Relaxed structures from a DFT study of the reaction O-H* + O-Hf(OH)3* → (O)2Hf(OH)2* + H2O (condensation; following O-H* + HfCl4 → O-HfCl3* + HCl and then O-HfCl3* + H2O → O-HfCl2(OH)* + HCl and then O-HfCl2(OH)* + H2O → O-HfCl(OH)2* + HCl and then O-HfCl(OH)2* + H2O → O-Hf(OH)3* + HCl; the grafted Hf is bonded to one O and two OH of the surface) on hydroxylated α-Al2O3(0001), with 15.3 bridging OH per nm²

They can include metastable forms and reference structures, such as a clean host or a free molecule. Learned potentials proposed many of the starting structures, and made any amorphous part.

A slab (Al49ClH22HfO86), relaxed in r2SCAN+rVV10 with the first 35 atoms held:
159
Lattice="12.5758 0 0 -6.2879 10.891 0 0 0 22.5" pbc="T T F"
Al 0.001 0 6
Al 8.085 1.556 6
Al 3.594 3.112 6
Al -0.897 4.668 6
Al 7.187 6.224 6
Al 2.696 7.78 6
Al -1.796 9.335 6
O 11.002 0.59 6.137
O 1.299 1.069 6.137
O 3.871 1.453 6.137
O 6.511 2.146 6.137
O 9.383 2.625 6.137
O -0.621 3.009 6.137
O 2.019 3.702 6.137
O 4.892 4.181 6.137
O 7.464 4.565 6.137
O -2.472 5.258 6.137
O 0.401 5.737 6.137
O 2.972 6.121 6.137
O 5.612 6.814 6.137
O -4.091 7.293 6.137
O -1.519 7.677 6.137
O 1.121 8.369 6.137
O 3.994 8.848 6.137
O 6.565 9.233 6.137
O -3.37 9.925 6.137
O -0.498 10.404 6.137
O 2.074 10.788 6.137
Al 5.39 1.038 7.002
Al 0.899 2.594 7.002
Al 8.984 4.149 7.002
Al 4.492 5.705 7.002
Al 0.001 7.261 7.002
Al -4.49 8.817 7.002
Al 3.594 10.373 7.002
Al 2.695 0.517 7.281
Al 10.78 2.073 7.281
Al 6.291 3.631 7.281
Al 1.796 5.187 7.276
Al -2.695 6.744 7.281
Al 5.392 8.299 7.283
Al 0.899 9.856 7.281
O 4.276 0.069 8.283
O 6.789 0.561 8.279
O 9.599 0.934 8.278
O -0.214 1.617 8.28
O 2.298 2.113 8.275
O 5.108 2.491 8.281
O 7.869 3.178 8.283
O 10.381 3.67 8.278
O 0.614 4.044 8.274
O 3.379 4.734 8.277
O 5.891 5.225 8.281
O 8.701 5.6 8.282
O -1.119 6.292 8.274
O 1.399 6.786 8.275
O 4.207 7.154 8.279
O 6.973 7.843 8.281
O -3.091 8.339 8.279
O -0.287 8.714 8.281
O 2.477 9.402 8.281
O 4.993 9.892 8.279
O -4.774 10.265 8.279
Al 3.597 3.108 9.139
Al -0.903 4.667 9.141
Al 2.695 7.783 9.149
Al 8.089 1.556 9.154
Al 7.192 6.224 9.154
Al -1.803 9.34 9.157
Al -6.283 10.882 9.157
Al 5.39 1.038 9.619
Al 0.895 2.573 9.606
Al 8.983 4.153 9.62
Al 4.499 5.708 9.606
Al -0.015 7.28 9.6
Al -4.488 8.815 9.621
Al 3.596 10.373 9.614
O 2.21 3.596 10.437
O 0.201 5.64 10.426
O 8.365 0.127 10.461
O 11.189 0.474 10.468
O 1.118 0.953 10.464
O 3.865 1.676 10.468
O 6.695 2.039 10.474
O 9.203 2.523 10.471
O -0.615 3.226 10.458
O 4.697 4.081 10.477
O 7.462 4.789 10.471
O -2.28 5.142 10.479
O 2.961 6.337 10.456
O 5.8 6.704 10.461
O 8.307 7.184 10.474
O -1.523 7.898 10.471
O 1.304 8.254 10.472
O 3.808 8.734 10.462
O 6.566 9.45 10.471
O -3.182 9.811 10.475
O -0.676 10.298 10.467
Al 1.761 5.182 11.253
Al 2.7 0.51 11.425
Al 10.787 2.066 11.396
Al 6.293 3.634 11.407
Al -2.686 6.73 11.414
Al 5.393 8.292 11.407
Al 0.913 9.866 11.388
Al 12.558 0.01 11.73
Al 8.07 1.587 11.729
Al 3.579 3.115 11.702
Al -0.881 4.652 11.718
Al 7.163 6.246 11.721
Al 2.692 7.804 11.729
Al -1.797 9.344 11.725
O 4.213 7.304 12.544
O 6.945 0.451 12.612
O 9.608 1.105 12.573
O -0.412 1.536 12.622
O 2.427 2.03 12.558
H 0.347 2.142 12.641
O 5.103 2.675 12.572
O 7.659 3.104 12.634
O -2.004 3.544 12.627
O 0.672 4.303 12.586
O 3.164 4.695 12.625
O 6.013 5.126 12.593
H 3.929 5.312 12.644
O 8.69 5.771 12.599
O -1.269 6.202 12.567
O 1.551 6.671 12.644
H 0.648 7.055 12.629
O 6.765 7.763 12.629
O -2.934 8.22 12.614
O -0.245 8.876 12.579
O 2.279 9.326 12.613
O 5.128 9.776 12.598
O -4.768 10.439 12.588
O -2.213 10.858 12.631
H 4.806 0.602 12.682
H 8.4 3.731 12.679
H 7.507 8.391 12.656
H 3.042 9.927 12.656
H 7.34 0.173 13.442
H 9.776 1.359 13.48
H 2.449 2.031 13.524
H 5.256 2.858 13.498
H -1.601 3.26 13.453
H 6.317 4.889 13.472
H -1.24 6.149 13.531
H 8.763 6.083 13.502
H 4.305 7.371 13.499
H -2.603 8.036 13.495
H -0.102 9.18 13.476
H 5.434 9.495 13.463
H -4.602 10.71 13.492
Hf 1.594 4.981 14.198
O 1.977 3.235 15.062
O -0.057 5.702 15.053
Cl 3.27 6.282 15.469
H 2.333 3.096 15.941
H -0.128 6.062 15.938

A slab (Al49H23HfO87), relaxed in r2SCAN+rVV10 with the first 35 atoms held:
160
Lattice="12.5758 0 0 -6.2879 10.891 0 0 0 22.5" pbc="T T F"
Al 0.001 0 6
Al 8.085 1.556 6
Al 3.594 3.112 6
Al -0.897 4.668 6
Al 7.187 6.224 6
Al 2.696 7.78 6
Al -1.796 9.335 6
O 11.002 0.59 6.137
O 1.299 1.069 6.137
O 3.871 1.453 6.137
O 6.511 2.146 6.137
O 9.383 2.625 6.137
O -0.621 3.009 6.137
O 2.019 3.702 6.137
O 4.892 4.181 6.137
O 7.464 4.565 6.137
O -2.472 5.258 6.137
O 0.401 5.737 6.137
O 2.972 6.121 6.137
O 5.612 6.814 6.137
O -4.091 7.293 6.137
O -1.519 7.677 6.137
O 1.121 8.369 6.137
O 3.994 8.848 6.137
O 6.565 9.233 6.137
O -3.37 9.925 6.137
O -0.498 10.404 6.137
O 2.074 10.788 6.137
Al 5.39 1.038 7.002
Al 0.899 2.594 7.002
Al 8.984 4.149 7.002
Al 4.492 5.705 7.002
Al 0.001 7.261 7.002
Al -4.49 8.817 7.002
Al 3.594 10.373 7.002
Al 2.695 0.517 7.281
Al 10.78 2.074 7.281
Al 6.291 3.631 7.282
Al 1.796 5.187 7.277
Al -2.695 6.743 7.28
Al 5.392 8.298 7.283
Al 0.899 9.856 7.281
O 4.276 0.068 8.282
O 6.79 0.561 8.28
O 9.599 0.933 8.279
O -0.214 1.616 8.279
O 2.298 2.112 8.274
O 5.108 2.49 8.281
O 7.869 3.178 8.283
O 10.381 3.67 8.276
O 0.614 4.043 8.273
O 3.379 4.734 8.278
O 5.891 5.226 8.281
O 8.701 5.6 8.281
O -1.12 6.293 8.271
O 1.4 6.787 8.274
O 4.207 7.155 8.282
O 6.972 7.843 8.282
O -3.092 8.339 8.28
O -0.286 8.715 8.281
O 2.478 9.402 8.283
O 4.992 9.891 8.281
O -4.773 10.265 8.279
Al 3.595 3.108 9.14
Al -0.903 4.669 9.142
Al 8.089 1.556 9.154
Al 7.192 6.222 9.153
Al 2.694 7.782 9.151
Al -1.802 9.339 9.156
Al -6.282 10.884 9.156
Al 5.389 1.039 9.618
Al 0.895 2.577 9.606
Al 8.985 4.152 9.619
Al 4.496 5.708 9.607
Al -0.015 7.279 9.599
Al -4.487 8.815 9.62
Al 3.596 10.372 9.615
O 2.213 3.595 10.436
O 0.199 5.641 10.417
O 8.367 0.124 10.466
O 11.189 0.474 10.47
O 1.118 0.954 10.464
O 3.866 1.676 10.468
O 6.696 2.037 10.474
O 9.202 2.523 10.471
O -0.618 3.224 10.452
O 4.699 4.082 10.479
O 7.463 4.789 10.47
O -2.281 5.143 10.476
O 2.96 6.335 10.461
O 5.799 6.702 10.464
O 8.307 7.184 10.476
O -1.521 7.898 10.471
O 1.303 8.258 10.473
O 3.806 8.733 10.47
O 6.567 9.45 10.47
O -3.182 9.812 10.475
O -0.677 10.299 10.467
Al 1.752 5.176 11.271
Al 2.701 0.512 11.424
Al 10.789 2.07 11.398
Al 6.292 3.632 11.402
Al -2.683 6.727 11.414
Al 5.394 8.294 11.399
Al 0.911 9.865 11.389
Al 12.56 0.015 11.728
Al 8.072 1.587 11.727
Al 3.576 3.118 11.703
Al -0.872 4.653 11.718
Al 7.165 6.245 11.72
Al 2.682 7.795 11.731
Al -1.801 9.344 11.724
O 4.213 7.296 12.547
O 6.949 0.451 12.614
O 9.608 1.106 12.577
O -0.411 1.54 12.621
O 2.43 2.028 12.565
H 0.341 2.156 12.64
O 5.105 2.673 12.57
O 7.662 3.104 12.634
O -2.007 3.548 12.622
O 0.674 4.305 12.571
O 3.166 4.69 12.63
O 6.023 5.122 12.603
H 3.925 5.31 12.645
O 8.691 5.771 12.6
O -1.268 6.204 12.568
O 1.535 6.666 12.632
H 0.623 7.023 12.608
O 6.762 7.762 12.632
O -2.933 8.218 12.618
O -0.25 8.884 12.582
O 2.282 9.317 12.631
O 5.133 9.775 12.601
O -4.769 10.438 12.589
O -2.214 10.859 12.631
H 4.804 0.605 12.678
H 8.408 3.727 12.672
H 7.505 8.388 12.659
H 3.045 9.92 12.658
H 7.353 0.177 13.441
H 9.777 1.383 13.477
H 2.5 2.016 13.528
H 5.248 2.865 13.495
H -1.606 3.295 13.459
H 6.374 4.854 13.455
H -1.244 6.09 13.531
H 8.772 6.087 13.5
H 4.368 7.348 13.49
H -2.573 8.018 13.484
H -0.12 9.21 13.473
H 5.478 9.493 13.451
H -4.602 10.722 13.488
Hf 1.606 4.97 14.233
O -0.188 5.478 15.015
O 2.157 3.262 15.104
H 2.688 7.24 15.129
O 2.731 6.287 15.216
H -0.261 5.854 15.894
H 2.519 3.141 15.982

A slab (Al49H23HfO87), relaxed in r2SCAN+rVV10 with the first 35 atoms held:
160
Lattice="12.5758 0 0 -6.2879 10.891 0 0 0 22.5" pbc="T T F"
Al 0.001 0 6
Al 8.085 1.556 6
Al 3.594 3.112 6
Al -0.897 4.668 6
Al 7.187 6.224 6
Al 2.696 7.78 6
Al -1.796 9.335 6
O 11.002 0.59 6.137
O 1.299 1.069 6.137
O 3.871 1.453 6.137
O 6.511 2.146 6.137
O 9.383 2.625 6.137
O -0.621 3.009 6.137
O 2.019 3.702 6.137
O 4.892 4.181 6.137
O 7.464 4.565 6.137
O -2.472 5.258 6.137
O 0.401 5.737 6.137
O 2.972 6.121 6.137
O 5.612 6.814 6.137
O -4.091 7.293 6.137
O -1.519 7.677 6.137
O 1.121 8.369 6.137
O 3.994 8.848 6.137
O 6.565 9.233 6.137
O -3.37 9.925 6.137
O -0.498 10.404 6.137
O 2.074 10.788 6.137
Al 5.39 1.038 7.002
Al 0.899 2.594 7.002
Al 8.984 4.149 7.002
Al 4.492 5.705 7.002
Al 0.001 7.261 7.002
Al -4.49 8.817 7.002
Al 3.594 10.373 7.002
Al 2.695 0.517 7.281
Al 10.78 2.074 7.282
Al 6.291 3.631 7.281
Al 1.796 5.187 7.277
Al -2.695 6.743 7.281
Al 5.391 8.298 7.284
Al 0.899 9.856 7.28
O 4.276 0.068 8.282
O 6.79 0.562 8.279
O 9.601 0.934 8.279
O -0.214 1.616 8.283
O 2.298 2.112 8.275
O 5.109 2.49 8.279
O 7.87 3.178 8.283
O 10.382 3.671 8.279
O 0.614 4.042 8.276
O 3.377 4.732 8.277
O 5.89 5.226 8.281
O 8.701 5.6 8.283
O -1.12 6.292 8.273
O 1.398 6.787 8.271
O 4.206 7.155 8.279
O 6.972 7.843 8.282
O -3.093 8.338 8.278
O -0.287 8.715 8.279
O 2.479 9.403 8.281
O 4.993 9.893 8.282
O -4.774 10.266 8.281
Al 3.597 3.108 9.136
Al -0.903 4.669 9.149
Al 2.693 7.782 9.149
Al 8.091 1.558 9.153
Al 7.19 6.223 9.154
Al -1.803 9.337 9.153
Al -6.284 10.881 9.16
Al 5.393 1.038 9.614
Al 0.893 2.577 9.604
Al 8.986 4.155 9.621
Al 4.494 5.711 9.609
Al -0.014 7.279 9.599
Al -4.493 8.812 9.62
Al 3.598 10.372 9.616
O 2.209 3.585 10.446
O 0.201 5.639 10.419
O 2.955 6.334 10.449
O 8.367 0.13 10.46
O 11.191 0.477 10.475
O 1.12 0.957 10.47
O 3.87 1.675 10.463
O 6.695 2.039 10.472
O 9.203 2.526 10.473
O -0.612 3.225 10.463
O 4.695 4.08 10.475
O 7.461 4.789 10.471
O -2.278 5.14 10.484
O 5.798 6.705 10.465
O 8.306 7.183 10.476
O -1.524 7.899 10.467
O 1.304 8.262 10.462
O 3.81 8.734 10.467
O 6.565 9.451 10.474
O -3.181 9.809 10.47
O -0.678 10.299 10.466
Al 1.755 5.18 11.268
Al 2.705 0.506 11.399
Al 10.789 2.071 11.398
Al 6.289 3.633 11.4
Al -2.685 6.726 11.413
Al 5.388 8.29 11.424
Al 0.912 9.868 11.382
Al 12.562 0.011 11.735
Al 8.069 1.589 11.726
Al 3.572 3.119 11.697
Al -0.862 4.655 11.736
Al 7.16 6.246 11.721
Al 2.691 7.809 11.725
Al -1.799 9.34 11.723
O 6.939 0.456 12.607
O 9.607 1.11 12.577
O -0.398 1.541 12.636
O 2.44 2.016 12.591
H 0.36 2.152 12.642
O 5.096 2.675 12.573
O 7.655 3.105 12.634
O -1.997 3.542 12.634
O 0.688 4.327 12.595
O 3.162 4.688 12.622
O 6.007 5.126 12.592
O 8.685 5.766 12.597
O -1.281 6.203 12.563
O 1.536 6.693 12.616
H 0.636 7.079 12.59
O 4.202 7.319 12.551
O 6.768 7.762 12.635
O -2.933 8.219 12.619
H 7.513 8.385 12.65
O -0.246 8.875 12.571
O 2.273 9.334 12.61
O 5.132 9.783 12.604
O -4.756 10.431 12.573
O -2.211 10.863 12.628
H 4.827 0.589 12.661
H 8.392 3.738 12.675
H 3.941 5.282 12.656
H 3.038 9.933 12.653
H 7.331 0.167 13.435
H -1.574 3.248 13.446
H 9.751 1.391 13.48
H 2.747 1.818 13.479
H 5.263 2.883 13.492
H 6.316 4.888 13.468
H 8.776 6.078 13.498
H -1.158 6.223 13.524
H 4.226 7.218 13.511
H -2.581 8.02 13.488
H -0.091 9.138 13.478
H 5.421 9.476 13.465
H -4.578 10.661 13.484
Hf 1.638 5.08 14.231
O 3.228 6.12 14.948
O 0.005 5.978 15.005
O 1.75 3.463 15.348
H 1.2 2.681 15.385
H -0.281 5.884 15.914
H 3.351 6.313 15.879

A slab (Al49H23HfO87), relaxed in r2SCAN+rVV10 with the first 35 atoms held:
160
Lattice="12.5758 0 0 -6.2879 10.891 0 0 0 22.5" pbc="T T F"
Al 0.001 0 6
Al 8.085 1.556 6
Al 3.594 3.112 6
Al -0.897 4.668 6
Al 7.187 6.224 6
Al 2.696 7.78 6
Al -1.796 9.335 6
O 11.002 0.59 6.137
O 1.299 1.069 6.137
O 3.871 1.453 6.137
O 6.511 2.146 6.137
O 9.383 2.625 6.137
O -0.621 3.009 6.137
O 2.019 3.702 6.137
O 4.892 4.181 6.137
O 7.464 4.565 6.137
O -2.472 5.258 6.137
O 0.401 5.737 6.137
O 2.972 6.121 6.137
O 5.612 6.814 6.137
O -4.091 7.293 6.137
O -1.519 7.677 6.137
O 1.121 8.369 6.137
O 3.994 8.848 6.137
O 6.565 9.233 6.137
O -3.37 9.925 6.137
O -0.498 10.404 6.137
O 2.074 10.788 6.137
Al 5.39 1.038 7.002
Al 0.899 2.594 7.002
Al 8.984 4.149 7.002
Al 4.492 5.705 7.002
Al 0.001 7.261 7.002
Al -4.49 8.817 7.002
Al 3.594 10.373 7.002
Al 2.695 0.517 7.281
Al 10.78 2.074 7.281
Al 6.291 3.631 7.282
Al 1.796 5.187 7.277
Al -2.695 6.744 7.28
Al 5.392 8.298 7.283
Al 0.899 9.856 7.281
O 4.276 0.068 8.282
O 6.79 0.561 8.28
O 9.599 0.933 8.28
O -0.214 1.616 8.28
O 2.298 2.112 8.274
O 5.108 2.49 8.281
O 7.869 3.178 8.283
O 10.381 3.67 8.276
O 0.614 4.043 8.272
O 3.379 4.734 8.278
O 5.891 5.226 8.281
O 8.701 5.6 8.281
O -1.12 6.293 8.271
O 1.4 6.787 8.274
O 4.207 7.155 8.282
O 6.972 7.843 8.282
O -3.092 8.339 8.28
O -0.286 8.715 8.281
O 2.478 9.402 8.283
O 4.992 9.891 8.281
O -4.773 10.265 8.279
Al 3.595 3.108 9.14
Al -0.903 4.668 9.142
Al 8.089 1.556 9.154
Al 7.192 6.222 9.153
Al 2.694 7.782 9.151
Al -1.802 9.34 9.156
Al -6.282 10.884 9.157
Al 5.389 1.039 9.618
Al 0.895 2.577 9.606
Al 8.985 4.152 9.619
Al 4.496 5.707 9.607
Al -0.015 7.279 9.599
Al -4.488 8.815 9.62
Al 3.596 10.372 9.615
O 2.213 3.595 10.436
O 0.199 5.641 10.417
O 8.367 0.124 10.466
O 11.189 0.473 10.47
O 1.118 0.954 10.465
O 3.866 1.676 10.468
O 6.696 2.037 10.474
O 9.202 2.522 10.471
O -0.617 3.224 10.453
O 4.699 4.082 10.479
O 7.463 4.788 10.471
O -2.281 5.142 10.476
O 2.96 6.336 10.461
O 5.799 6.702 10.464
O 8.307 7.184 10.476
O -1.522 7.898 10.471
O 1.303 8.258 10.473
O 3.806 8.733 10.47
O 6.567 9.45 10.47
O -3.183 9.812 10.475
O -0.677 10.299 10.467
Al 1.752 5.176 11.27
Al 2.701 0.512 11.424
Al 10.789 2.07 11.399
Al 6.292 3.632 11.402
Al -2.683 6.727 11.414
Al 5.394 8.294 11.398
Al 0.911 9.865 11.389
Al 12.56 0.015 11.728
Al 8.072 1.586 11.728
Al 3.576 3.118 11.703
Al -0.872 4.653 11.718
Al 7.165 6.245 11.72
Al 2.682 7.794 11.731
Al -1.801 9.344 11.723
O 4.213 7.295 12.546
O 6.95 0.45 12.615
O 9.609 1.106 12.577
O -0.411 1.54 12.622
O 2.431 2.028 12.566
H 0.341 2.156 12.641
O 5.105 2.673 12.569
O 7.662 3.104 12.634
O -2.007 3.548 12.622
O 0.674 4.306 12.571
O 3.166 4.691 12.63
O 6.023 5.122 12.605
H 3.927 5.31 12.645
O 8.69 5.771 12.6
O -1.268 6.204 12.569
O 1.535 6.667 12.631
H 0.622 7.023 12.606
O 6.762 7.761 12.632
O -2.933 8.217 12.618
O -0.249 8.884 12.582
O 2.282 9.317 12.631
O 5.133 9.775 12.601
O -4.769 10.438 12.589
O -2.214 10.858 12.632
H 4.804 0.605 12.679
H 8.408 3.727 12.672
H 7.505 8.388 12.659
H 3.045 9.92 12.657
H 7.355 0.173 13.441
H 9.778 1.384 13.477
H 2.499 2.02 13.529
H 5.248 2.864 13.496
H -1.606 3.296 13.46
H 6.377 4.852 13.455
H -1.246 6.086 13.531
H 8.772 6.088 13.5
H 4.371 7.353 13.488
H -2.572 8.017 13.483
H -0.123 9.211 13.473
H 5.477 9.49 13.451
H -4.601 10.722 13.489
Hf 1.607 4.974 14.233
O -0.189 5.474 15.016
O 2.164 3.267 15.103
H 2.692 7.249 15.122
O 2.726 6.296 15.215
H -0.264 5.852 15.893
H 2.526 3.146 15.98

A slab (Al49H21HfO86), relaxed in r2SCAN+rVV10 with the first 35 atoms held:
157
Lattice="12.5758 0 0 -6.2879 10.891 0 0 0 22.5" pbc="T T F"
Al 0.001 0 6
Al 8.085 1.556 6
Al 3.594 3.112 6
Al -0.897 4.668 6
Al 7.187 6.224 6
Al 2.696 7.78 6
Al -1.796 9.335 6
O 11.002 0.59 6.137
O 1.299 1.069 6.137
O 3.871 1.453 6.137
O 6.511 2.146 6.137
O 9.383 2.625 6.137
O -0.621 3.009 6.137
O 2.019 3.702 6.137
O 4.892 4.181 6.137
O 7.464 4.565 6.137
O -2.472 5.258 6.137
O 0.401 5.737 6.137
O 2.972 6.121 6.137
O 5.612 6.814 6.137
O -4.091 7.293 6.137
O -1.519 7.677 6.137
O 1.121 8.369 6.137
O 3.994 8.848 6.137
O 6.565 9.233 6.137
O -3.37 9.925 6.137
O -0.498 10.404 6.137
O 2.074 10.788 6.137
Al 5.39 1.038 7.002
Al 0.899 2.594 7.002
Al 8.984 4.149 7.002
Al 4.492 5.705 7.002
Al 0.001 7.261 7.002
Al -4.49 8.817 7.002
Al 3.594 10.373 7.002
Al 2.695 0.518 7.28
Al 10.779 2.074 7.281
Al 6.291 3.63 7.28
Al 1.797 5.189 7.279
Al -2.694 6.743 7.281
Al 5.39 8.299 7.282
Al 0.9 9.855 7.281
O 4.276 0.067 8.281
O 6.789 0.56 8.28
O 9.598 0.934 8.279
O -0.215 1.62 8.281
O 2.297 2.114 8.275
O 5.108 2.489 8.278
O 7.868 3.177 8.282
O 10.38 3.669 8.277
O 0.614 4.046 8.28
O 3.377 4.732 8.279
O 5.891 5.225 8.278
O 8.7 5.6 8.28
O -1.115 6.29 8.279
O 1.401 6.785 8.28
O 4.208 7.156 8.28
O 6.971 7.845 8.279
O -3.092 8.339 8.277
O -0.285 8.714 8.279
O 2.479 9.402 8.282
O 4.992 9.893 8.279
O -4.775 10.268 8.278
Al 3.598 3.107 9.14
Al 8.088 1.555 9.155
Al -0.906 4.665 9.15
Al 7.19 6.223 9.151
Al 2.699 7.786 9.163
Al -1.799 9.336 9.152
Al 6.288 10.886 9.154
Al 5.392 1.035 9.613
Al 0.89 2.585 9.606
Al 8.98 4.149 9.617
Al 4.499 5.707 9.606
Al -0.004 7.276 9.604
Al -4.495 8.817 9.612
Al 3.592 10.372 9.618
O 8.361 0.123 10.465
O 11.187 0.481 10.47
O 1.116 0.964 10.466
O 3.868 1.674 10.461
O 6.692 2.035 10.472
O 9.198 2.522 10.47
O -0.62 3.232 10.461
O 2.205 3.585 10.455
O 4.7 4.076 10.47
O 7.46 4.788 10.466
O -2.282 5.14 10.471
O 0.21 5.64 10.454
O 2.973 6.339 10.457
O 5.8 6.703 10.461
O 8.299 7.186 10.462
O -1.524 7.899 10.461
O 1.307 8.254 10.47
O 3.804 8.739 10.471
O 6.564 9.457 10.463
O -3.187 9.813 10.467
O -0.682 10.295 10.467
Al 1.786 5.192 11.28
Al 2.695 0.512 11.391
Al 10.782 2.078 11.397
Al 6.291 3.63 11.398
Al -2.698 6.733 11.381
Al 5.39 8.3 11.39
Al 0.907 9.85 11.39
Al 12.554 0.023 11.727
Al 8.062 1.577 11.729
Al 3.577 3.111 11.704
Al -0.883 4.674 11.734
Al 7.161 6.245 11.722
Al -1.816 9.354 11.723
Al 2.665 7.783 11.765
O 6.931 0.441 12.604
O 9.605 1.11 12.573
O -0.418 1.546 12.627
O 2.45 2.007 12.613
O 5.105 2.666 12.576
O 7.658 3.099 12.629
O -2.022 3.566 12.622
O 0.649 4.251 12.617
O 3.169 4.654 12.614
O 6.024 5.118 12.6
H 3.93 5.269 12.645
O 8.703 5.766 12.569
O -1.309 6.228 12.611
H -0.601 6.898 12.581
O 4.237 7.315 12.553
O 6.769 7.767 12.624
O -2.95 8.223 12.598
H 7.522 8.382 12.646
O -0.274 8.861 12.562
O 2.271 9.325 12.63
O 5.138 9.783 12.605
O -4.768 10.44 12.57
O -2.219 10.875 12.626
H 4.827 0.592 12.657
H 0.33 2.166 12.663
H 8.406 3.719 12.661
O 1.616 6.662 12.683
H 3.028 9.936 12.653
H 7.298 0.165 13.447
H 2.845 1.73 13.444
H 5.499 9.501 13.448
H 9.769 1.361 13.482
H 5.238 2.926 13.488
H -1.628 3.29 13.454
H 6.362 4.858 13.46
H 8.845 6.032 13.477
H 4.413 7.486 13.478
H -2.596 7.971 13.453
H -0.084 9.063 13.478
H -4.606 10.695 13.478
Hf 1.468 5.298 14.069
H -0.875 5.995 14.721
O -0.065 5.778 15.198
O 2.862 4.767 15.398
H 2.782 4.795 16.352

A slab (Al49H21HfO86), relaxed in r2SCAN+rVV10 with the first 35 atoms held:
157
Lattice="12.5758 0 0 -6.2879 10.891 0 0 0 22.5" pbc="T T F"
Al 0.001 0 6
Al 8.085 1.556 6
Al 3.594 3.112 6
Al -0.897 4.668 6
Al 7.187 6.224 6
Al 2.696 7.78 6
Al -1.796 9.335 6
O 11.002 0.59 6.137
O 1.299 1.069 6.137
O 3.871 1.453 6.137
O 6.511 2.146 6.137
O 9.383 2.625 6.137
O -0.621 3.009 6.137
O 2.019 3.702 6.137
O 4.892 4.181 6.137
O 7.464 4.565 6.137
O -2.472 5.258 6.137
O 0.401 5.737 6.137
O 2.972 6.121 6.137
O 5.612 6.814 6.137
O -4.091 7.293 6.137
O -1.519 7.677 6.137
O 1.121 8.369 6.137
O 3.994 8.848 6.137
O 6.565 9.233 6.137
O -3.37 9.925 6.137
O -0.498 10.404 6.137
O 2.074 10.788 6.137
Al 5.39 1.038 7.002
Al 0.899 2.594 7.002
Al 8.984 4.149 7.002
Al 4.492 5.705 7.002
Al 0.001 7.261 7.002
Al -4.49 8.817 7.002
Al 3.594 10.373 7.002
Al 2.695 0.518 7.282
Al 10.779 2.072 7.281
Al 6.289 3.63 7.281
Al 1.797 5.187 7.278
Al -2.695 6.744 7.28
Al 5.39 8.299 7.282
Al 0.899 9.856 7.282
O 4.276 0.069 8.282
O 6.789 0.561 8.279
O 9.597 0.934 8.278
O -0.216 1.619 8.282
O 2.296 2.114 8.277
O 5.108 2.49 8.278
O 7.868 3.179 8.283
O 10.379 3.669 8.279
O 0.611 4.046 8.279
O 3.378 4.73 8.278
O 5.894 5.226 8.277
O 8.702 5.6 8.278
O -1.116 6.289 8.283
O 1.396 6.782 8.282
O 4.208 7.155 8.275
O 6.973 7.846 8.278
O -3.088 8.34 8.277
O -0.285 8.712 8.281
O 2.476 9.401 8.28
O 4.992 9.893 8.277
O -4.774 10.268 8.28
Al 3.598 3.105 9.148
Al -0.906 4.663 9.145
Al 7.192 6.227 9.143
Al 8.086 1.553 9.154
Al 2.698 7.785 9.155
Al -1.798 9.34 9.152
Al 6.289 10.883 9.161
Al 5.388 1.043 9.62
Al 0.889 2.575 9.607
Al 8.977 4.148 9.615
Al 4.502 5.707 9.604
Al -0.005 7.272 9.606
Al -4.49 8.826 9.616
Al 3.593 10.37 9.615
O 2.191 3.593 10.449
O 2.968 6.339 10.439
O 8.361 0.124 10.461
O 11.185 0.474 10.467
O 1.112 0.958 10.469
O 3.866 1.686 10.468
O 6.691 2.042 10.476
O 9.195 2.521 10.467
O -0.626 3.225 10.463
O 4.701 4.081 10.465
O 7.468 4.794 10.471
O -2.293 5.144 10.48
O 0.198 5.628 10.468
O 5.804 6.705 10.456
O 8.315 7.19 10.458
O -1.513 7.895 10.474
O 1.306 8.246 10.477
O 3.804 8.738 10.46
O 6.565 9.454 10.466
O -3.178 9.816 10.47
O -0.673 10.298 10.465
Al 1.799 5.188 11.262
Al 2.701 0.525 11.413
Al 10.772 2.058 11.388
Al 6.285 3.644 11.406
Al -2.689 6.748 11.389
Al 5.387 8.294 11.41
Al 0.922 9.852 11.388
Al 12.552 0.007 11.739
Al 8.056 1.585 11.728
Al 3.58 3.159 11.725
Al -0.908 4.648 11.72
Al 7.178 6.255 11.699
Al 2.712 7.775 11.745
Al -1.793 9.361 11.718
O 6.947 0.441 12.616
O 9.595 1.1 12.568
O -0.434 1.536 12.627
O 2.431 2.026 12.579
O 5.108 2.682 12.577
O 7.652 3.107 12.635
O 10.521 3.544 12.624
O 3.135 4.684 12.601
O 6.029 5.153 12.588
O 8.691 5.814 12.632
O -1.3 6.2 12.613
O 1.559 6.615 12.623
O 4.235 7.355 12.596
O 6.793 7.776 12.604
O -2.923 8.234 12.614
H 7.521 8.418 12.619
O -0.251 8.88 12.584
O 2.28 9.301 12.621
O 5.116 9.773 12.588
O -4.765 10.442 12.578
O -2.211 10.873 12.626
H 4.807 0.62 12.673
H 0.32 2.148 12.658
H 8.408 3.713 12.693
O 0.53 4.249 12.713
H 4.452 6.413 12.673
H 0.656 6.986 12.668
H 3.053 9.89 12.666
H 7.362 0.168 13.438
H -1.607 3.228 13.414
H 5.358 9.419 13.447
H 9.772 1.349 13.475
H 2.614 1.892 13.516
H 5.258 2.899 13.496
H 6.355 4.909 13.457
H -1.676 5.945 13.458
H 8.647 6.305 13.456
H -2.521 8.044 13.464
H -0.125 9.234 13.465
H -4.599 10.68 13.491
Hf 1.821 4.769 14.052
O 2.27 3.164 15.142
O 1.426 6.114 15.442
H 1.513 7.067 15.398
H 2.335 3.07 16.092
